Relaxed point defects in Mg2PN3 (Cmc21)

Each is one defect in a periodic cell, named by the atoms that it adds and removes. Nearby atoms may have rearranged, and its site needn't be the most stable one. Unless it was free, the lattice is the bulk crystal's, which may come from another functional.

One interstitial Cu atom (CuMg24N36P12), relaxed in r2SCAN with the lattice free:
73
Lattice="0.0423 -0.0332 9.56 9.7798 -0.0391 0.0435 4.919 8.4197 14.3319" pbc="T T T"
N 1.57 1.155 2.567
N 8.776 0.817 3.003
N 4.696 0.526 3.114
Mg 6.769 0.882 3.095
Mg 1.688 0.939 4.692
P 4.806 0.817 4.78
Mg 8.409 0.811 5.114
N 6.297 1.458 5.062
N 3.553 1.751 5.147
N 9.955 2.169 5.486
Mg 6.457 1.749 7.209
P 9.864 1.846 7.152
Mg 3.262 1.903 7.231
N 6.247 3.876 7.216
N 8.453 1.056 7.372
N 1.4 1.066 7.528
N 3.5 3.968 7.461
N 4.757 0.503 7.75
N 9.806 3.37 7.856
Mg 6.473 3.838 9.248
P 4.848 0.88 9.381
N 6.223 1.746 9.401
P 9.768 3.645 9.536
Mg 1.624 0.9 9.642
Mg 8.146 0.938 9.584
Mg 3.297 3.79 9.582
N 3.537 1.721 9.775
N 8.375 4.426 9.823
N 11.121 4.481 9.864
N 4.979 4.985 10.173
N 9.768 2.104 10.28
Cu 6.385 2.494 11.174
Mg 3.464 1.918 11.866
P 4.899 4.743 11.866
P 9.937 1.773 11.972
Mg 8.172 4.515 11.992
Mg 11.364 4.649 11.967
N 3.502 3.974 12.168
N 11.125 6.712 12.212
N 8.386 6.572 12.258
N 6.22 3.967 12.356
N 9.871 3.323 12.637
N 4.917 6.277 12.552
P 4.917 6.531 14.223
P 9.852 3.645 14.303
Mg 3.276 3.748 14.301
Mg 11.379 6.567 14.335
Mg 6.48 3.591 14.398
Mg 8.186 6.449 14.367
N 8.436 4.36 14.6
N 6.285 7.283 14.637
N 13.317 7.314 14.569
N 11.164 4.534 14.668
N 4.84 4.999 14.925
N 9.786 7.834 14.976
P 4.908 4.684 16.582
Mg 8.26 4.541 16.652
Mg 13.26 7.336 16.666
Mg 6.572 7.474 16.738
P 9.77 7.486 16.652
Mg 11.406 4.686 16.805
N 8.474 6.565 16.931
N 11.232 6.848 17.063
N 5.002 6.182 17.353
P 4.955 6.488 19.041
Mg 8.2 6.426 19.085
Mg 11.406 6.52 19.225
N 6.324 7.318 19.345
N 13.352 7.157 19.504
N 9.691 7.688 19.77
P 9.742 7.389 21.439
Mg 6.576 7.454 21.496
Mg 13.121 7.393 21.612

Li in place of one Mg atom (LiMg23N36P12, charge +1), loosely relaxed in r2SCAN:
72
Lattice="9.7231 0 0 4.8615 8.4797 0 4.8615 2.8266 9.416" pbc="T T T"
Mg 3.288 3.892 0.101
Mg 11.36 6.531 0.066
N 6.216 7.374 0.144
N 11.109 4.515 0.204
N 6.318 1.757 0.251
N 8.408 4.584 0.275
N 13.225 7.332 0.263
N 3.599 1.087 0.472
N 9.75 2.208 0.591
N 4.944 5.025 0.584
N 9.389 8.091 0.641
P 9.731 1.906 2.239
P 4.905 4.731 2.242
Mg 6.404 7.596 2.213
Mg 11.299 4.688 2.345
P 9.635 7.613 2.322
Mg 6.469 1.905 2.403
Mg 8.135 4.727 2.384
N 11.018 6.794 2.363
Mg 13.008 7.563 2.379
Mg 3.238 1.806 2.494
N 3.515 3.885 2.463
N 8.351 1.126 2.58
N 6.237 3.928 2.638
N 8.295 6.812 2.627
N 11.054 1.102 2.666
N 9.724 3.446 2.924
N 4.871 6.266 2.931
N 9.762 9.099 3.009
P 9.753 3.751 4.567
P 14.575 6.568 4.601
Mg 13.008 3.748 4.658
Mg 8.077 6.596 4.704
Mg 11.294 6.633 4.68
P 9.725 9.39 4.669
Mg 16.155 9.367 4.714
Mg 13.003 9.468 4.712
Mg 6.438 3.772 4.782
N 11.121 4.586 4.847
N 3.478 1.701 4.94
N 8.391 4.549 4.907
N 13.2 7.4 4.862
N 6.215 1.706 5.012
N 6.194 7.345 5.047
N 9.784 2.231 5.299
N 4.792 5.041 5.274
N 9.679 7.828 5.322
P 14.59 4.741 6.946
Mg 11.417 4.763 6.942
P 14.615 10.401 6.947
Mg 8.141 4.687 6.963
P 9.737 7.532 6.991
Mg 13.03 7.58 6.99
Mg 17.845 10.359 7.063
N 6.26 3.987 7.203
Mg 16.187 7.493 7.16
Mg 11.284 10.412 7.154
N 13.249 3.904 7.301
N 11.138 6.78 7.283
N 13.233 9.65 7.274
N 8.419 6.67 7.417
N 15.936 9.598 7.388
N 9.829 3.513 7.599
N 9.677 9.065 7.643
N 14.532 6.269 7.652
P 9.932 3.779 9.202
Li 6.402 3.721 9.307
P 14.59 6.543 9.319
P 9.731 9.384 9.3
Mg 12.931 9.409 9.344
Mg 13.118 3.739 9.413
Mg 11.401 6.636 9.383

Li in place of one Mg atom (LiMg63N96P32, charge -1), loosely relaxed in r2SCAN:
192
Lattice="-9.7231 0 9.416 9.7231 0 9.416 0 11.3063 9.416" pbc="T T T"
P 0.023 1.908 2.238
N -1.35 1.108 2.578
N 1.367 1.127 2.649
N -0.001 3.45 2.943
P 0.005 3.736 4.606
Mg -1.57 0.936 4.692
Mg 1.597 0.938 4.716
N -3.477 1.71 4.941
N 3.501 1.712 4.973
N 0.004 2.207 5.305
P 0.009 1.911 6.968
P -0.003 7.56 6.957
Mg -3.257 1.885 7.062
Mg 3.282 1.888 7.075
Mg -1.588 4.706 7.066
Mg 1.594 4.712 7.067
N -1.351 1.108 7.307
N 1.374 1.119 7.315
N -3.5 3.94 7.299
N 3.502 3.942 7.314
N -1.365 6.754 7.296
N 1.364 6.765 7.299
N -4.825 0.609 7.642
N -0.022 9.084 7.637
N 4.869 0.616 7.652
N 0.004 3.445 7.655
P -4.847 0.928 9.307
P 4.877 0.911 9.318
Li -8.131 0.952 9.317
P 0.005 3.739 9.321
P 0.006 9.387 9.305
Mg -1.572 0.934 9.424
Mg 1.602 0.94 9.43
Mg 8.194 0.932 9.413
Mg -6.465 3.756 9.404
Mg -3.274 3.758 9.42
Mg 3.277 3.764 9.43
Mg 6.458 3.76 9.418
Mg -1.586 6.587 9.417
Mg 1.591 6.597 9.42
N -6.197 1.733 9.602
N -3.466 1.706 9.649
N 6.248 1.702 9.645
N 3.504 7.373 9.646
N 3.513 1.71 9.665
N -1.362 4.535 9.657
N 1.368 4.54 9.658
N -3.496 7.358 9.656
N 0.014 2.205 10.008
N -4.866 5.03 10
N 4.865 5.035 10.004
N -0.007 7.847 10
Mg -6.48 1.869 11.68
P 0.007 1.913 11.677
P -4.867 4.73 11.665
P 4.865 4.741 11.67
P 0.007 7.571 11.666
Mg 1.585 10.42 11.67
Mg -3.274 1.884 11.769
Mg 3.281 1.887 11.796
Mg 6.468 1.882 11.763
Mg -1.591 4.721 11.777
Mg 1.591 4.715 11.78
Mg -3.272 7.537 11.775
Mg 3.273 7.554 11.763
Mg -1.578 10.365 11.76
N -1.359 1.115 12.007
N 1.371 1.122 12.029
N -6.229 3.928 11.999
N -3.498 3.94 12.005
N 3.502 3.944 12.014
N 6.229 3.941 12.005
N -1.359 6.777 12.018
N 1.37 6.769 12.006
N -3.49 9.59 12.007
N 3.487 9.608 11.991
N -0.005 3.454 12.35
N 0.025 9.11 12.349
N -4.876 0.628 12.355
N 4.877 0.619 12.359
N -4.865 6.265 12.357
N 4.864 6.278 12.354
P -4.868 0.92 14.023
P 4.876 0.917 14.027
P -0.009 3.747 14.016
P -4.862 6.562 14.024
P 4.865 6.569 14.02
P 0.017 9.401 14.018
Mg -1.587 0.937 14.129
Mg -6.451 3.751 14.111
Mg -3.272 3.762 14.127
Mg 3.274 3.759 14.149
Mg 6.455 3.763 14.125
Mg -8.13 6.587 14.13
Mg -1.584 6.598 14.132
Mg 1.593 6.592 14.126
Mg 8.136 6.585 14.125
Mg -6.448 9.423 14.149
Mg -3.262 9.415 14.124
Mg 3.267 9.428 14.106
Mg 6.45 9.419 14.13
Mg 1.592 0.941 14.193
N -3.495 1.707 14.358
N 3.517 1.712 14.371
N -8.355 4.536 14.367
N 1.361 4.539 14.358
N 8.364 4.535 14.367
N -1.37 4.552 14.355
N -6.223 7.363 14.364
N -3.497 7.36 14.362
N 3.503 7.372 14.358
N 6.23 7.365 14.359
N -1.355 10.188 14.354
N 1.372 10.192 14.388
N -0.029 2.224 14.691
N -4.865 5.028 14.712
N 4.867 5.037 14.709
N 0.007 7.865 14.708
N -4.843 10.685 14.705
N 4.86 10.687 14.71
P 0.014 1.906 16.359
P -4.859 4.736 16.379
P 4.859 4.739 16.375
P 0.008 7.57 16.374
P -4.844 10.391 16.371
P 4.865 10.391 16.376
Mg -3.263 1.882 16.484
Mg 3.274 1.87 16.547
Mg -1.582 4.713 16.486
Mg 1.58 4.711 16.485
Mg -6.449 7.542 16.487
Mg -3.267 7.537 16.481
Mg 3.277 7.548 16.478
Mg 6.453 7.536 16.48
Mg -1.578 10.367 16.473
Mg 1.596 10.372 16.489
N 1.378 1.113 16.604
Mg -8.136 10.383 16.557
N -1.358 1.111 16.702
N -3.494 3.938 16.714
N 3.491 3.947 16.699
N -1.356 6.772 16.713
N 1.371 6.771 16.713
N -6.21 9.594 16.703
N -3.482 9.587 16.71
N 3.502 9.597 16.727
N 6.227 9.589 16.712
N 0 3.438 17.061
N -4.855 6.271 17.065
N 4.86 6.274 17.065
N 0.008 9.101 17.07
P 0.006 3.723 18.732
P -4.857 6.57 18.731
P 4.86 6.564 18.733
P 0.006 9.394 18.737
Mg -1.582 6.59 18.833
Mg 1.594 6.592 18.833
Mg -6.448 9.446 18.825
Mg -3.269 9.422 18.832
Mg 3.278 9.421 18.844
Mg 6.455 9.413 18.833
N -8.355 10.17 19.014
N -1.36 4.542 19.06
N 1.362 4.549 19.061
N -3.491 7.366 19.069
N 3.5 7.367 19.075
N -1.358 10.187 19.079
N 1.369 10.193 19.083
N 8.357 10.177 19.061
N 0.008 2.217 19.426
N 0.007 7.859 19.421
N -4.847 10.694 19.415
N 4.871 10.684 19.423
P 0.005 7.566 21.088
P -4.865 10.401 21.078
P 4.871 10.392 21.09
Mg -1.581 4.712 21.179
Mg 1.588 4.711 21.18
Mg -3.269 7.546 21.189
Mg 3.275 7.544 21.198
Mg -1.587 10.367 21.2
Mg 1.593 10.376 21.216
N -1.361 6.769 21.421
N 1.368 6.766 21.427
N -3.503 9.6 21.43
N 3.505 9.597 21.432
N 0.004 9.098 21.776
P 0.007 9.39 23.446
N -1.362 10.187 23.773
N 1.369 10.18 23.79
N -0.003 7.85 24.123
Mg -1.586 10.368 25.897

Cu in place of one Mg atom (CuMg23N36P12, charge -1), loosely relaxed in r2SCAN:
72
Lattice="9.7231 0 0 4.8615 8.4797 0 4.8615 2.8266 9.416" pbc="T T T"
Mg 8.223 0.932 0.028
Mg 3.255 3.751 0.009
Mg 6.458 3.757 0.003
Mg 8.134 6.61 0.015
N 3.547 1.737 0.217
N 6.265 1.704 0.237
N 8.37 4.529 0.245
N 11.086 4.564 0.224
N 6.22 7.327 0.215
N 13.212 7.342 0.234
N 9.782 2.205 0.609
N 4.864 5.011 0.59
N 9.742 7.859 0.592
Mg 3.219 1.859 2.287
P 9.748 1.911 2.266
P 4.856 4.736 2.259
Mg 11.3 4.717 2.35
Mg 6.438 7.612 2.275
P 9.712 7.572 2.257
Mg 6.449 1.889 2.365
Mg 8.118 4.714 2.368
Mg 12.986 7.542 2.356
N 8.364 1.113 2.568
N 3.486 3.931 2.579
N 6.212 3.936 2.62
N 8.341 6.776 2.579
N 11.07 6.766 2.609
N 11.068 1.13 2.73
N 4.859 6.286 2.932
N 9.699 9.107 2.944
N 9.709 3.46 2.95
P 9.722 3.747 4.615
P 14.573 6.574 4.602
P 9.724 9.391 4.618
Mg 12.982 3.74 4.688
Mg 8.113 6.591 4.709
Mg 11.312 6.589 4.723
Mg 13 9.427 4.695
Mg 6.441 3.769 4.794
Mg 16.177 9.41 4.775
N 6.235 1.692 4.946
N 13.215 7.389 4.935
N 3.512 1.708 4.988
N 11.093 4.536 4.956
N 8.37 4.555 4.953
N 6.212 7.349 4.988
N 9.708 2.214 5.305
N 4.79 5.045 5.269
N 9.716 7.846 5.293
P 14.572 4.735 6.935
P 9.716 7.555 6.96
P 14.584 10.392 6.963
N 6.226 3.935 7.12
Mg 8.128 4.696 7.118
Mg 11.328 4.704 7.081
Mg 13.003 7.539 7.071
Mg 16.171 7.519 7.091
Mg 11.318 10.374 7.125
Mg 17.867 10.369 7.088
N 13.226 3.931 7.317
N 8.359 6.753 7.305
N 11.086 6.76 7.295
N 13.233 9.582 7.311
N 15.951 9.583 7.278
N 9.71 9.084 7.645
N 9.747 3.437 7.654
N 14.583 6.256 7.655
Cu 6.549 3.705 9.239
P 9.753 3.741 9.317
P 14.6 6.545 9.328
P 9.717 9.372 9.313
Mg 16.169 9.424 9.404

Cu in place of one Mg atom (CuMg23N36P12, charge +1, atomic moments summing to 1.6 μB), relaxed in r2SCAN:
72
Lattice="9.7231 0 0 4.8615 8.4797 0 4.8615 2.8266 9.416" pbc="T T T"
Mg 8.132 0.947 0.024
Mg 3.269 3.76 0.027
Mg 11.324 6.588 0.007
N 3.472 1.66 0.226
N 6.177 1.731 0.246
N 8.369 4.537 0.236
N 11.094 4.543 0.24
N 6.244 7.378 0.212
N 13.229 7.384 0.254
N 9.729 2.206 0.586
N 4.9 5.068 0.585
N 9.733 7.846 0.589
P 4.88 4.744 2.247
P 9.712 1.911 2.255
Mg 8.145 4.714 2.343
Mg 6.457 7.548 2.334
P 9.726 7.557 2.262
Mg 3.253 1.857 2.364
Mg 6.437 1.88 2.361
Mg 11.31 4.711 2.365
Mg 13.003 7.535 2.381
N 3.513 3.926 2.539
N 8.347 1.113 2.578
N 11.068 1.101 2.596
N 6.235 3.934 2.569
N 8.358 6.761 2.582
N 11.09 6.761 2.591
N 9.719 3.441 2.941
N 9.72 9.092 2.944
N 4.877 6.261 2.955
P 9.727 3.73 4.608
P 14.606 6.56 4.622
P 9.718 9.393 4.611
Mg 6.465 3.752 4.662
Mg 13.001 3.764 4.691
Mg 8.137 6.579 4.705
Mg 11.309 6.593 4.716
Mg 12.994 9.414 4.725
Mg 16.176 9.403 4.725
N 3.493 1.719 4.932
N 11.09 4.539 4.932
N 13.233 7.347 4.943
N 6.217 1.72 4.957
N 8.359 4.524 4.96
N 6.238 7.357 4.967
N 9.736 2.196 5.29
N 4.892 5.007 5.32
N 9.715 7.86 5.301
Mg 11.298 4.721 7.049
P 14.555 4.754 6.986
P 9.721 7.565 6.967
P 14.59 10.377 6.952
Mg 17.849 10.375 7.047
Mg 8.134 4.708 7.082
Mg 13 7.539 7.061
Mg 16.189 7.537 7.078
Mg 11.32 10.361 7.087
N 13.207 3.947 7.32
N 8.371 6.753 7.325
N 11.09 6.774 7.298
N 13.225 9.584 7.286
N 15.952 9.587 7.303
N 6.207 3.942 7.379
N 9.72 3.432 7.646
N 9.706 9.109 7.645
N 14.586 6.277 7.654
P 9.727 3.699 9.302
P 14.597 6.577 9.316
P 9.709 9.412 9.299
Cu 6.42 3.773 9.398
Mg 11.324 6.601 9.409
Mg 13.016 9.42 9.405

Cu in place of one Mg atom (CuMg23N36P12, charge +3, atomic moments summing to 1.6 μB), relaxed in r2SCAN:
72
Lattice="9.7231 0 0 4.8615 8.4797 0 4.8615 2.8266 9.416" pbc="T T T"
Mg 3.27 3.771 0.013
Mg 11.326 6.583 0.014
Cu 1.495 0.996 0.13
N 3.505 1.69 0.218
N 6.19 1.724 0.228
N 8.371 4.558 0.226
N 6.239 7.374 0.201
N 11.097 4.536 0.25
N 13.232 7.384 0.262
N 9.644 2.23 0.562
N 4.901 5.07 0.586
N 9.736 7.851 0.591
P 9.672 1.929 2.22
P 4.89 4.736 2.242
N 11.084 1.097 2.335
Mg 6.453 1.869 2.345
Mg 8.163 4.719 2.333
Mg 6.472 7.505 2.336
P 9.736 7.559 2.261
Mg 3.3 1.877 2.351
Mg 11.328 4.71 2.377
Mg 13.012 7.524 2.393
N 6.251 3.925 2.543
N 8.363 1.102 2.607
N 3.528 3.929 2.55
N 8.375 6.759 2.587
N 11.095 6.761 2.59
N 9.744 3.421 2.941
N 9.743 9.091 2.946
N 4.892 6.242 2.965
Mg 6.482 3.744 4.619
P 9.736 3.72 4.611
P 14.626 6.549 4.625
P 9.724 9.393 4.607
Mg 13.026 3.783 4.714
Mg 8.154 6.568 4.716
Mg 11.309 6.592 4.712
Mg 16.185 9.407 4.715
Mg 12.989 9.411 4.763
N 3.483 1.718 4.889
N 11.093 4.54 4.921
N 13.246 7.326 4.942
N 6.251 7.384 4.921
N 6.207 1.734 4.978
N 8.363 4.504 4.964
N 9.761 2.184 5.28
N 9.721 7.869 5.302
N 4.966 5.003 5.35
P 14.601 10.371 6.945
Mg 11.296 4.726 7.037
P 14.568 4.763 7.015
P 9.721 7.57 6.961
Mg 17.847 10.375 7.021
Mg 8.125 4.702 7.112
Mg 12.989 7.535 7.059
Mg 16.193 7.544 7.056
Mg 11.316 10.385 7.124
N 13.211 3.949 7.29
N 8.369 6.757 7.308
N 11.08 6.775 7.302
N 13.229 9.582 7.266
N 15.956 9.583 7.313
N 6.204 3.957 7.525
N 9.724 3.42 7.643
N 14.586 6.3 7.646
N 9.697 9.108 7.649
P 9.735 3.694 9.296
P 14.595 6.611 9.292
P 9.702 9.406 9.3
Mg 12.974 3.748 9.384
Mg 11.325 6.604 9.411
Mg 13.024 9.437 9.395

Cu in place of one Mg atom (CuMg23N36P12, charge +2, atomic moments summing to 0.8 μB), relaxed in r2SCAN:
72
Lattice="9.7231 0 0 4.8615 8.4797 0 4.8615 2.8266 9.416" pbc="T T T"
Mg 11.311 6.58 0.009
Cu 1.487 1.005 0.132
N 3.497 1.694 0.231
N 6.183 1.719 0.232
N 8.354 4.56 0.228
N 6.223 7.37 0.209
N 11.079 4.53 0.254
N 13.213 7.38 0.264
N 9.619 2.227 0.565
N 4.882 5.068 0.582
N 9.72 7.847 0.587
P 9.656 1.93 2.225
P 4.874 4.737 2.243
N 11.072 1.103 2.339
Mg 6.44 1.865 2.339
Mg 8.146 4.724 2.337
Mg 6.455 7.509 2.332
P 9.723 7.556 2.26
Mg 3.292 1.876 2.355
Mg 11.312 4.708 2.377
Mg 12.995 7.519 2.39
N 6.235 3.921 2.534
N 8.351 1.099 2.62
N 3.511 3.93 2.554
N 8.356 6.762 2.585
N 11.083 6.755 2.584
N 9.724 3.425 2.939
N 9.736 9.092 2.943
N 4.879 6.246 2.958
Mg 6.469 3.743 4.612
P 9.718 3.723 4.613
P 14.609 6.556 4.619
P 9.711 9.395 4.605
Mg 13.009 3.782 4.713
Mg 8.132 6.573 4.714
Mg 11.293 6.588 4.712
Mg 16.17 9.409 4.725
Mg 12.968 9.407 4.769
N 3.468 1.719 4.889
N 11.079 4.535 4.922
N 13.225 7.321 4.945
N 6.23 7.388 4.925
N 6.189 1.74 4.986
N 8.346 4.508 4.961
N 9.739 2.184 5.279
N 4.953 5.004 5.347
N 9.706 7.867 5.295
P 14.583 10.372 6.947
Mg 11.277 4.722 7.036
P 14.556 4.763 7.012
Mg 16.175 7.547 7.046
P 9.703 7.568 6.957
Mg 17.833 10.364 7.018
Mg 8.118 4.703 7.106
Mg 12.97 7.537 7.056
Mg 11.301 10.378 7.129
N 13.2 3.944 7.285
N 8.347 6.756 7.301
N 11.065 6.77 7.295
N 13.211 9.581 7.268
N 15.943 9.583 7.306
N 6.193 3.961 7.527
N 9.707 3.424 7.641
N 14.566 6.299 7.645
N 9.682 9.108 7.644
P 9.723 3.695 9.294
P 14.575 6.61 9.295
P 9.684 9.409 9.295
Mg 12.957 3.74 9.378
Mg 8.113 6.594 9.414
Mg 11.309 6.599 9.406
Mg 13.004 9.437 9.393

Cu in place of one Mg atom (CuMg63N96P32, atomic moments summing to 0.9 μB), relaxed in r2SCAN:
192
Lattice="-9.7231 0 9.416 9.7231 0 9.416 0 11.3063 9.416" pbc="T T T"
P 0.005 1.916 2.243
N -1.359 1.115 2.58
N 1.363 1.12 2.607
N 0.002 3.447 2.938
P 0 3.742 4.604
Mg -1.586 0.943 4.706
Mg 1.594 0.938 4.719
N -3.497 1.714 4.942
N 3.499 1.713 4.956
N 0.001 2.209 5.296
P 0.001 1.915 6.962
P -0.008 7.563 6.956
Mg -3.27 1.89 7.061
Mg 3.273 1.89 7.068
Mg -1.591 4.712 7.063
Mg 1.588 4.717 7.063
N -1.363 1.117 7.299
N 1.365 1.118 7.302
N -3.501 3.943 7.297
N 3.495 3.943 7.302
N -1.369 6.762 7.296
N 1.36 6.773 7.297
N -4.852 0.614 7.641
N 4.859 0.618 7.65
N -0.001 3.448 7.649
N -0.023 9.097 7.64
P -4.859 0.911 9.302
P 4.864 0.915 9.316
P 0 3.742 9.316
P -0.021 9.391 9.302
Cu -8.129 0.92 9.353
Mg -1.589 0.94 9.42
Mg 1.589 0.942 9.419
Mg 8.163 0.932 9.432
Mg -6.467 3.768 9.416
Mg -3.28 3.767 9.417
Mg 3.272 3.767 9.42
Mg 6.45 3.763 9.423
Mg -1.59 6.59 9.418
Mg 1.59 6.596 9.417
N -6.218 1.73 9.62
N 3.498 7.371 9.649
N -3.498 1.713 9.652
N 3.5 1.715 9.653
N 6.233 1.707 9.652
N -1.366 4.536 9.655
N 1.363 4.541 9.655
N -3.497 7.365 9.654
N 0.001 2.209 10.006
N -4.867 5.035 10
N 4.859 5.035 10.003
N 0.004 7.864 10.001
Mg -6.468 1.883 11.726
P 0.002 1.912 11.671
P -4.865 4.739 11.665
P 4.86 4.741 11.669
P 0.004 7.57 11.668
Mg 1.584 10.394 11.723
Mg -3.277 1.889 11.773
Mg 3.275 1.89 11.768
Mg 6.451 1.887 11.77
Mg -1.588 4.713 11.774
Mg 1.591 4.716 11.775
Mg -3.274 7.54 11.774
Mg 3.272 7.548 11.767
Mg -1.591 10.365 11.773
N -1.363 1.117 12.01
N 1.366 1.113 12.007
N -6.228 3.937 12
N -3.499 3.943 12.006
N 3.497 3.941 12.012
N 6.225 3.943 12.006
N -1.361 6.77 12.006
N 1.366 6.769 12.005
N -3.502 9.595 12.008
N 3.487 9.603 11.995
N -4.872 0.627 12.352
N 4.858 0.623 12.359
N 0.004 3.444 12.364
N -4.866 6.271 12.356
N 4.86 6.275 12.355
N 0.01 9.106 12.351
P -4.866 0.916 14.021
P 4.86 0.914 14.026
P 0.007 3.741 14.029
P -4.864 6.565 14.023
P 4.86 6.571 14.02
P 0.002 9.4 14.019
Mg -1.587 0.939 14.127
Mg 1.599 0.929 14.113
Mg -6.452 3.759 14.119
Mg -3.277 3.764 14.127
Mg 3.274 3.761 14.139
Mg 6.448 3.767 14.126
Mg -8.137 6.595 14.127
Mg -1.588 6.591 14.128
Mg 1.591 6.598 14.125
Mg 8.131 6.592 14.126
Mg -6.455 9.42 14.141
Mg -3.273 9.416 14.125
Mg 3.263 9.425 14.116
Mg 6.442 9.421 14.124
N -3.497 1.71 14.361
N 3.495 1.707 14.378
N -8.359 4.541 14.358
N -1.362 4.529 14.369
N 1.367 4.543 14.365
N 8.358 4.538 14.358
N -6.227 7.364 14.362
N -3.498 7.362 14.359
N 3.497 7.371 14.358
N 6.225 7.368 14.358
N -1.366 10.196 14.352
N 1.36 10.196 14.371
N 0.02 2.2 14.729
N -4.865 5.031 14.71
N 4.86 5.037 14.71
N 0 7.864 14.708
N -4.857 10.686 14.707
N 4.855 10.687 14.708
P -0.016 1.926 16.394
P -4.864 4.739 16.377
P 4.859 4.743 16.376
P 0.001 7.57 16.375
P -4.856 10.389 16.371
P 4.855 10.393 16.374
Mg -3.28 1.887 16.488
Mg 3.277 1.89 16.523
Mg -1.593 4.717 16.489
Mg 1.589 4.722 16.484
Mg -6.45 7.541 16.482
Mg -3.273 7.54 16.48
Mg 3.275 7.547 16.478
Mg 6.448 7.542 16.479
Mg -8.134 10.366 16.525
Mg -1.589 10.37 16.475
Mg 1.586 10.37 16.483
N -1.368 1.119 16.725
N 1.363 1.121 16.739
N -3.5 3.941 16.717
N 3.493 3.949 16.712
N -1.362 6.768 16.713
N 1.366 6.774 16.713
N -6.22 9.592 16.708
N -3.493 9.591 16.711
N 3.491 9.597 16.716
N 6.22 9.595 16.712
N -0.001 3.452 17.07
N -4.861 6.273 17.064
N 4.859 6.276 17.065
N -0.004 9.102 17.064
P 0.006 3.75 18.736
P -4.862 6.569 18.73
P 4.86 6.569 18.731
P -0.003 9.398 18.73
Mg -1.588 6.594 18.838
Mg 1.589 6.604 18.835
Mg -6.45 9.435 18.827
Mg -3.274 9.419 18.832
Mg 3.27 9.421 18.835
Mg 6.438 9.419 18.834
N -8.365 10.183 19.033
N -1.365 4.539 19.072
N 1.361 4.56 19.068
N -3.497 7.366 19.068
N 3.498 7.371 19.072
N -1.367 10.194 19.07
N 1.362 10.196 19.067
N 8.343 10.183 19.068
N 0.007 2.216 19.416
N -0.002 7.866 19.42
N -4.861 10.691 19.415
N 4.855 10.689 19.421
P -0.001 7.57 21.087
P -4.868 10.399 21.081
P 4.857 10.394 21.088
Mg -1.588 4.716 21.191
Mg 1.589 4.72 21.188
Mg -3.275 7.544 21.188
Mg 3.272 7.545 21.193
Mg -1.593 10.369 21.19
Mg 1.586 10.367 21.184
N -1.366 6.771 21.423
N 1.363 6.774 21.425
N -3.504 9.598 21.421
N 3.492 9.598 21.43
N 0 9.105 21.776
P -0.004 9.399 23.444
N -1.371 10.194 23.776
N 1.358 10.196 23.796
N -0.006 7.862 24.124
Mg -1.6 10.371 25.893

C in place of one P atom (CMg24N36P11, charge -1), loosely relaxed in r2SCAN:
72
Lattice="9.7231 0 0 4.8615 8.4797 0 4.8615 2.8266 9.416" pbc="T T T"
Mg 3.265 3.766 0.007
Mg 6.461 3.767 0.005
Mg 8.136 6.594 0.03
Mg 11.311 6.595 0.03
Mg 1.552 0.966 0.094
Mg 8.172 0.966 0.095
N 3.5 1.72 0.229
N 6.226 1.722 0.231
N 8.362 4.551 0.249
N 6.225 7.361 0.224
N 13.226 7.359 0.223
N 11.089 4.554 0.25
N 4.865 5.028 0.583
N 9.725 7.872 0.588
N 9.725 2.21 0.676
C 9.72 1.926 2.233
Mg 3.214 1.899 2.343
Mg 6.509 1.9 2.345
P 4.86 4.741 2.254
Mg 6.411 7.595 2.341
P 9.721 7.582 2.251
Mg 13.035 7.595 2.34
Mg 8.155 4.674 2.371
Mg 11.29 4.675 2.373
N 8.474 1.184 2.524
N 10.969 1.183 2.528
N 3.501 3.942 2.591
N 6.219 3.943 2.593
N 8.351 6.78 2.583
N 11.092 6.783 2.583
N 9.719 3.345 2.898
N 4.859 6.275 2.944
N 9.719 9.119 2.933
P 9.725 3.678 4.544
P 14.587 6.569 4.612
P 9.726 9.396 4.601
Mg 13.034 9.438 4.623
Mg 16.139 9.438 4.624
Mg 6.45 3.761 4.704
Mg 12.997 3.76 4.706
Mg 8.13 6.582 4.701
Mg 11.319 6.584 4.698
N 3.494 1.706 4.947
N 6.234 1.707 4.945
N 8.37 4.518 4.91
N 11.078 4.522 4.908
N 6.225 7.375 4.953
N 13.226 7.373 4.951
N 9.727 2.182 5.309
N 4.864 5.035 5.307
N 9.726 7.854 5.282
P 14.583 4.734 6.985
P 9.722 7.559 6.95
P 14.584 10.384 6.973
Mg 8.132 4.698 7.059
Mg 11.312 4.699 7.056
Mg 13.006 7.545 7.082
Mg 16.164 7.545 7.083
Mg 11.324 10.365 7.081
Mg 17.846 10.365 7.083
N 6.222 3.931 7.312
N 13.219 3.932 7.311
N 8.36 6.756 7.289
N 11.085 6.757 7.29
N 13.224 9.591 7.33
N 15.942 9.592 7.332
N 9.721 3.448 7.647
N 9.721 9.09 7.641
N 14.582 6.257 7.689
P 9.725 3.751 9.313
P 9.726 9.388 9.31
P 14.588 6.538 9.383
